Relaxed crystal structures

Sr3Mo2Al3 (P4/nmm), relaxed in r2SCAN:
{"group": "P4/nmm", "origin": 2, "cell": {"a": 4.412, "c": 26.586}, "sites": [["Sr", "2c", 0.25, 0.25, 0.2124], ["Sr", "2c", 0.25, 0.25, 0.4448], ["Sr", "2c", 0.25, 0.25, 0.6668], ["Mo", "2a", 0.75, 0.25, 0], ["Mo", "2c", 0.25, 0.25, 0.9454], ["Al", "2c", 0.25, 0.25, 0.0575], ["Al", "4f", 0.75, 0.25, 0.117]]}

MoAl2 (P6222), no spin, relaxed in r2SCAN:
{"group": "P6_222", "cell": {"a": 4.823, "c": 6.791}, "sites": [["Mo", "3d", 0.5, 0, 0.5], ["Al", "6j", 0.1703, 0.3406, 0.5]]}

Sr3Mo2Al3 (Amm2), relaxed in r2SCAN:
{"group": "Amm2", "cell": {"a": 4.962, "b": 4.862, "c": 200.184}, "sites": [["Mo", "4c", 0.2495, 0, 0], ["Mo", "4c", 0.2503, 0, 0.0248], ["Mo", "4c", 0.2513, 0, 0.9752], ["Mo", "4e", 0.5, 0.2502, 0.0124], ["Mo", "4e", 0.5, 0.2507, 0.9876], ["Mo", "4e", 0.5, 0.2489, 0.0372], ["Mo", "4e", 0.5, 0.2537, 0.9626], ["Mo", "2a", 0, 0, 0.5062], ["Mo", "2a", 0, 0, 0.4939], ["Mo", "2a", 0, 0, 0.5187], ["Mo", "2a", 0, 0, 0.4813], ["Mo", "2a", 0, 0, 0.531], ["Mo", "2a", 0, 0, 0.4691], ["Al", "2b", 0.5, 0, 0.5], ["Al", "2b", 0.5, 0, 0.5248], ["Al", "2b", 0.5, 0, 0.4751], ["Al", "2a", 0, 0, 0.0124], ["Al", "2a", 0, 0, 0.9876], ["Al", "2a", 0, 0, 0.0369], ["Al", "2a", 0, 0, 0.9634], ["Al", "2a", 0, 0, 0.5439], ["Al", "2a", 0, 0, 0.4559], ["Al", "2b", 0.5, 0, 0.5497], ["Al", "4c", 0.2496, 0, 0.0492], ["Al", "4c", 0.2532, 0, 0.9515], ["Sr", "2a", 0, 0, 0.56], ["Al", "2b", 0.5, 0, 0.0621], ["Al", "2b", 0.5, 0, 0.5702], ["Sr", "2a", 0, 0, 0.0749], ["Sr", "2b", 0.5, 0, 0.5876], ["Al", "2a", 0, 0, 0.0926], ["Al", "2a", 0, 0, 0.5992], ["Sr", "2b", 0.5, 0, 0.1043], ["Sr", "2a", 0, 0, 0.6169], ["Al", "2b", 0.5, 0, 0.1219], ["Al", "2b", 0.5, 0, 0.6286], ["Sr", "2a", 0, 0, 0.1336], ["Sr", "2b", 0.5, 0, 0.6462], ["Al", "2a", 0, 0, 0.1513], ["Al", "2a", 0, 0, 0.6579], ["Sr", "2b", 0.5, 0, 0.163], ["Sr", "2a", 0, 0, 0.6756], ["Al", "2b", 0.5, 0, 0.1806], ["Al", "2b", 0.5, 0, 0.6873], ["Sr", "2a", 0, 0, 0.1923], ["Sr", "2b", 0.5, 0, 0.705], ["Al", "2a", 0, 0, 0.21], ["Al", "2a", 0, 0, 0.7166], ["Sr", "2b", 0.5, 0, 0.2217], ["Sr", "2a", 0, 0, 0.7343], ["Al", "2b", 0.5, 0, 0.2393], ["Al", "2b", 0.5, 0, 0.746], ["Sr", "2a", 0, 0, 0.251], ["Sr", "2b", 0.5, 0, 0.7635], ["Al", "2a", 0, 0, 0.2686], ["Al", "2a", 0, 0, 0.7752], ["Sr", "2b", 0.5, 0, 0.2801], ["Sr", "2a", 0, 0, 0.7924], ["Sr", "2b", 0.5, 0, 0.3046], ["Sr", "2a", 0, 0, 0.8164], ["Sr", "2b", 0.5, 0, 0.3281], ["Sr", "2a", 0, 0, 0.8398], ["Sr", "2b", 0.5, 0, 0.3514], ["Sr", "2a", 0, 0, 0.8631], ["Sr", "2b", 0.5, 0, 0.3748], ["Sr", "2a", 0, 0, 0.8864], ["Sr", "2b", 0.5, 0, 0.398], ["Sr", "2a", 0, 0, 0.9097], ["Sr", "2b", 0.5, 0, 0.4216], ["Sr", "2a", 0, 0, 0.9341], ["Sr", "2b", 0.5, 0, 0.4435]]}

MoAl (P4/nmm), no spin, relaxed in r2SCAN:
{"group": "P4/nmm", "origin": 2, "cell": {"a": 3.215, "c": 5.894}, "sites": [["Mo", "2c", 0.25, 0.25, 0.1161], ["Al", "2c", 0.25, 0.25, 0.6267]]}

Sr3Mo2Al3 (Cmcm), relaxed in r2SCAN:
{"group": "Cmcm", "cell": {"a": 4.543, "b": 238.039, "c": 4.535}, "sites": [["Mo", "4c", 0, 0.0029, 0.25], ["Mo", "4c", 0, 0.4971, 0.25], ["Mo", "4c", 0, 0.5219, 0.25], ["Mo", "4c", 0, 0.9781, 0.25], ["Mo", "4c", 0, 0.0277, 0.25], ["Mo", "4c", 0, 0.4723, 0.25], ["Mo", "4c", 0, 0.5467, 0.25], ["Mo", "4c", 0, 0.9533, 0.25], ["Mo", "4c", 0, 0.0524, 0.25], ["Mo", "4c", 0, 0.4474, 0.25], ["Al", "4c", 0, 0.5093, 0.25], ["Al", "4c", 0, 0.9907, 0.25], ["Al", "4c", 0, 0.0156, 0.25], ["Al", "4c", 0, 0.4844, 0.25], ["Al", "4c", 0, 0.534, 0.25], ["Al", "4c", 0, 0.966, 0.25], ["Al", "4c", 0, 0.0403, 0.25], ["Al", "4c", 0, 0.4596, 0.25], ["Al", "4c", 0, 0.5588, 0.25], ["Al", "4c", 0, 0.9411, 0.25], ["Al", "4c", 0, 0.435, 0.25], ["Al", "4c", 0, 0.4241, 0.25], ["Al", "4c", 0, 0.9187, 0.25], ["Al", "4c", 0, 0.9076, 0.25], ["Al", "4c", 0, 0.0983, 0.25], ["Sr", "4c", 0, 0.07, 0.25], ["Sr", "4c", 0, 0.587, 0.25], ["Sr", "4c", 0, 0.3972, 0.25], ["Sr", "4c", 0, 0.1142, 0.25], ["Sr", "4c", 0, 0.3739, 0.25], ["Sr", "4c", 0, 0.138, 0.25], ["Sr", "4c", 0, 0.3502, 0.25], ["Sr", "4c", 0, 0.1616, 0.25], ["Sr", "4c", 0, 0.3266, 0.25], ["Sr", "4c", 0, 0.1851, 0.25], ["Sr", "4c", 0, 0.3031, 0.25], ["Sr", "4c", 0, 0.2087, 0.25], ["Sr", "4c", 0, 0.2795, 0.25], ["Sr", "4c", 0, 0.2323, 0.25], ["Sr", "4c", 0, 0.2559, 0.25]]}

Sr3Mo2Al3 (Cmcm), relaxed in r2SCAN:
{"group": "Cmcm", "cell": {"a": 4.856, "b": 11.357, "c": 15.66}, "sites": [["Sr", "8f", 0, 0.4138, 0.1088], ["Sr", "4c", 0, 0.0998, 0.25], ["Mo", "8f", 0, 0.7128, 0.0855], ["Al", "8f", 0, 0.1304, 0.0405], ["Al", "4c", 0, 0.7821, 0.25]]}

Sr3Mo2Al3 (Cmcm), relaxed in r2SCAN:
{"group": "Cmcm", "cell": {"a": 4.541, "b": 45.917, "c": 4.54}, "sites": [["Mo", "4c", 0, 0.0147, 0.25], ["Mo", "4c", 0, 0.4846, 0.25], ["Al", "4c", 0, 0.5475, 0.25], ["Al", "4c", 0, 0.9524, 0.25], ["Al", "4c", 0, 0.4187, 0.25], ["Sr", "4c", 0, 0.1022, 0.25], ["Sr", "4c", 0, 0.341, 0.25], ["Sr", "4c", 0, 0.2195, 0.25]]}

Sr3Mo2Al3 (Cmcm), relaxed in r2SCAN:
{"group": "Cmcm", "cell": {"a": 4.555, "b": 230.361, "c": 4.565}, "sites": [["Mo", "4c", 0, 0.003, 0.25], ["Mo", "4c", 0, 0.497, 0.25], ["Mo", "4c", 0, 0.5226, 0.25], ["Mo", "4c", 0, 0.9774, 0.25], ["Mo", "4c", 0, 0.0285, 0.25], ["Mo", "4c", 0, 0.4715, 0.25], ["Mo", "4c", 0, 0.548, 0.25], ["Mo", "4c", 0, 0.9519, 0.25], ["Mo", "4c", 0, 0.0539, 0.25], ["Mo", "4c", 0, 0.4459, 0.25], ["Al", "4c", 0, 0.5095, 0.25], ["Al", "4c", 0, 0.9905, 0.25], ["Al", "4c", 0, 0.016, 0.25], ["Al", "4c", 0, 0.484, 0.25], ["Al", "4c", 0, 0.535, 0.25], ["Al", "4c", 0, 0.965, 0.25], ["Al", "4c", 0, 0.0415, 0.25], ["Al", "4c", 0, 0.4585, 0.25], ["Al", "4c", 0, 0.5605, 0.25], ["Al", "4c", 0, 0.9395, 0.25], ["Al", "4c", 0, 0.4328, 0.25], ["Al", "4c", 0, 0.1106, 0.25], ["Al", "4c", 0, 0.617, 0.25], ["Al", "4c", 0, 0.839, 0.25], ["Al", "4c", 0, 0.3326, 0.25], ["Sr", "4c", 0, 0.0713, 0.25], ["Sr", "4c", 0, 0.4174, 0.25], ["Sr", "4c", 0, 0.0946, 0.25], ["Sr", "4c", 0, 0.394, 0.25], ["Sr", "4c", 0, 0.8785, 0.25], ["Sr", "4c", 0, 0.633, 0.25], ["Sr", "4c", 0, 0.855, 0.25], ["Sr", "4c", 0, 0.6564, 0.25], ["Sr", "4c", 0, 0.1719, 0.25], ["Sr", "4c", 0, 0.3166, 0.25], ["Sr", "4c", 0, 0.1956, 0.25], ["Sr", "4c", 0, 0.2923, 0.25], ["Sr", "4c", 0, 0.2198, 0.25], ["Sr", "4c", 0, 0.2682, 0.25], ["Sr", "4c", 0, 0.2439, 0.25]]}

Sr3Mo2Al3 (Cmcm), relaxed in r2SCAN:
{"group": "Cmcm", "cell": {"a": 4.546, "b": 233.199, "c": 4.553}, "sites": [["Mo", "4c", 0, 0.0029, 0.25], ["Mo", "4c", 0, 0.4971, 0.25], ["Mo", "4c", 0, 0.5223, 0.25], ["Mo", "4c", 0, 0.9777, 0.25], ["Mo", "4c", 0, 0.0282, 0.25], ["Mo", "4c", 0, 0.4718, 0.25], ["Mo", "4c", 0, 0.5476, 0.25], ["Mo", "4c", 0, 0.9524, 0.25], ["Mo", "4c", 0, 0.0534, 0.25], ["Mo", "4c", 0, 0.4465, 0.25], ["Al", "4c", 0, 0.5094, 0.25], ["Al", "4c", 0, 0.9906, 0.25], ["Al", "4c", 0, 0.0158, 0.25], ["Al", "4c", 0, 0.4842, 0.25], ["Al", "4c", 0, 0.5347, 0.25], ["Al", "4c", 0, 0.9653, 0.25], ["Al", "4c", 0, 0.0411, 0.25], ["Al", "4c", 0, 0.4589, 0.25], ["Al", "4c", 0, 0.5599, 0.25], ["Al", "4c", 0, 0.9401, 0.25], ["Al", "4c", 0, 0.4335, 0.25], ["Al", "4c", 0, 0.0866, 0.25], ["Al", "4c", 0, 0.5929, 0.25], ["Al", "4c", 0, 0.8863, 0.25], ["Al", "4c", 0, 0.38, 0.25], ["Sr", "4c", 0, 0.0707, 0.25], ["Sr", "4c", 0, 0.4181, 0.25], ["Sr", "4c", 0, 0.9024, 0.25], ["Sr", "4c", 0, 0.6089, 0.25], ["Sr", "4c", 0, 0.1245, 0.25], ["Sr", "4c", 0, 0.364, 0.25], ["Sr", "4c", 0, 0.1481, 0.25], ["Sr", "4c", 0, 0.3399, 0.25], ["Sr", "4c", 0, 0.1721, 0.25], ["Sr", "4c", 0, 0.3159, 0.25], ["Sr", "4c", 0, 0.196, 0.25], ["Sr", "4c", 0, 0.292, 0.25], ["Sr", "4c", 0, 0.22, 0.25], ["Sr", "4c", 0, 0.2681, 0.25], ["Sr", "4c", 0, 0.244, 0.25]]}

Sr3Mo2Al3 (Pmm2), relaxed in r2SCAN:
{"group": "Pmm2", "cell": {"a": 4.976, "b": 4.822, "c": 80.697}, "sites": [["Mo", "2h", 0.5, 0.2511, 0], ["Mo", "2h", 0.5, 0.2479, 0.0615], ["Mo", "2h", 0.5, 0.2483, 0.9385], ["Mo", "2e", 0.2498, 0, 0.0307], ["Mo", "2e", 0.2498, 0, 0.9693], ["Mo", "1b", 0, 0.5, 0.0156], ["Mo", "1b", 0, 0.5, 0.9846], ["Mo", "1b", 0, 0.5, 0.0466], ["Mo", "1b", 0, 0.5, 0.9535], ["Mo", "1b", 0, 0.5, 0.0785], ["Mo", "1b", 0, 0.5, 0.9221], ["Al", "1a", 0, 0, 0], ["Al", "1a", 0, 0, 0.0607], ["Al", "1a", 0, 0, 0.9393], ["Al", "1d", 0.5, 0.5, 0.0309], ["Al", "1d", 0.5, 0.5, 0.9691], ["Al", "1d", 0.5, 0.5, 0.0937], ["Al", "1d", 0.5, 0.5, 0.907], ["Al", "2e", 0.2505, 0, 0.0894], ["Al", "2e", 0.2486, 0, 0.9101], ["Al", "1b", 0, 0.5, 0.1117], ["Sr", "1c", 0.5, 0, 0.1277], ["Sr", "1b", 0, 0.5, 0.1575], ["Al", "1c", 0.5, 0, 0.1699], ["Al", "1d", 0.5, 0.5, 0.1863], ["Sr", "1a", 0, 0, 0.1987], ["Sr", "1d", 0.5, 0.5, 0.2302], ["Al", "1a", 0, 0, 0.2427], ["Al", "1b", 0, 0.5, 0.259], ["Sr", "1c", 0.5, 0, 0.2715], ["Sr", "1b", 0, 0.5, 0.303], ["Al", "1c", 0.5, 0, 0.3155], ["Al", "1d", 0.5, 0.5, 0.3318], ["Sr", "1a", 0, 0, 0.3443], ["Sr", "1d", 0.5, 0.5, 0.3757], ["Al", "1a", 0, 0, 0.3882], ["Al", "1b", 0, 0.5, 0.4046], ["Sr", "1c", 0.5, 0, 0.4171], ["Sr", "1b", 0, 0.5, 0.4485], ["Al", "1c", 0.5, 0, 0.461], ["Al", "1d", 0.5, 0.5, 0.4773], ["Sr", "1a", 0, 0, 0.4898], ["Sr", "1d", 0.5, 0.5, 0.5212], ["Al", "1a", 0, 0, 0.5337], ["Al", "1b", 0, 0.5, 0.5501], ["Sr", "1c", 0.5, 0, 0.5624], ["Sr", "1b", 0, 0.5, 0.5933], ["Sr", "1c", 0.5, 0, 0.6234], ["Sr", "1b", 0, 0.5, 0.6527], ["Sr", "1c", 0.5, 0, 0.6822], ["Sr", "1b", 0, 0.5, 0.7117], ["Sr", "1c", 0.5, 0, 0.7412], ["Sr", "1b", 0, 0.5, 0.7705], ["Sr", "1c", 0.5, 0, 0.7997], ["Sr", "1b", 0, 0.5, 0.8295], ["Sr", "1c", 0.5, 0, 0.8609], ["Sr", "1b", 0, 0.5, 0.882]]}

Sr3Mo2Al3 (Pmmn), relaxed in r2SCAN:
{"group": "Pmmn", "origin": 2, "cell": {"a": 4.568, "b": 4.57, "c": 44.921}, "sites": [["Sr", "2a", 0.25, 0.25, 0.0296], ["Sr", "2a", 0.25, 0.25, 0.1495], ["Sr", "2a", 0.25, 0.25, 0.7922], ["Sr", "2a", 0.25, 0.25, 0.9109], ["Sr", "2b", 0.25, 0.75, 0.2882], ["Sr", "2b", 0.25, 0.75, 0.6536], ["Mo", "2a", 0.25, 0.25, 0.466], ["Mo", "2a", 0.25, 0.25, 0.534], ["Mo", "2b", 0.25, 0.75, 0.4354], ["Mo", "2b", 0.25, 0.75, 0.5637], ["Al", "2a", 0.25, 0.25, 0.2313], ["Al", "2a", 0.25, 0.25, 0.4023], ["Al", "2a", 0.25, 0.25, 0.5977], ["Al", "2b", 0.25, 0.75, 0.3686], ["Al", "2b", 0.25, 0.75, 0.4999], ["Al", "2b", 0.25, 0.75, 0.7356]]}
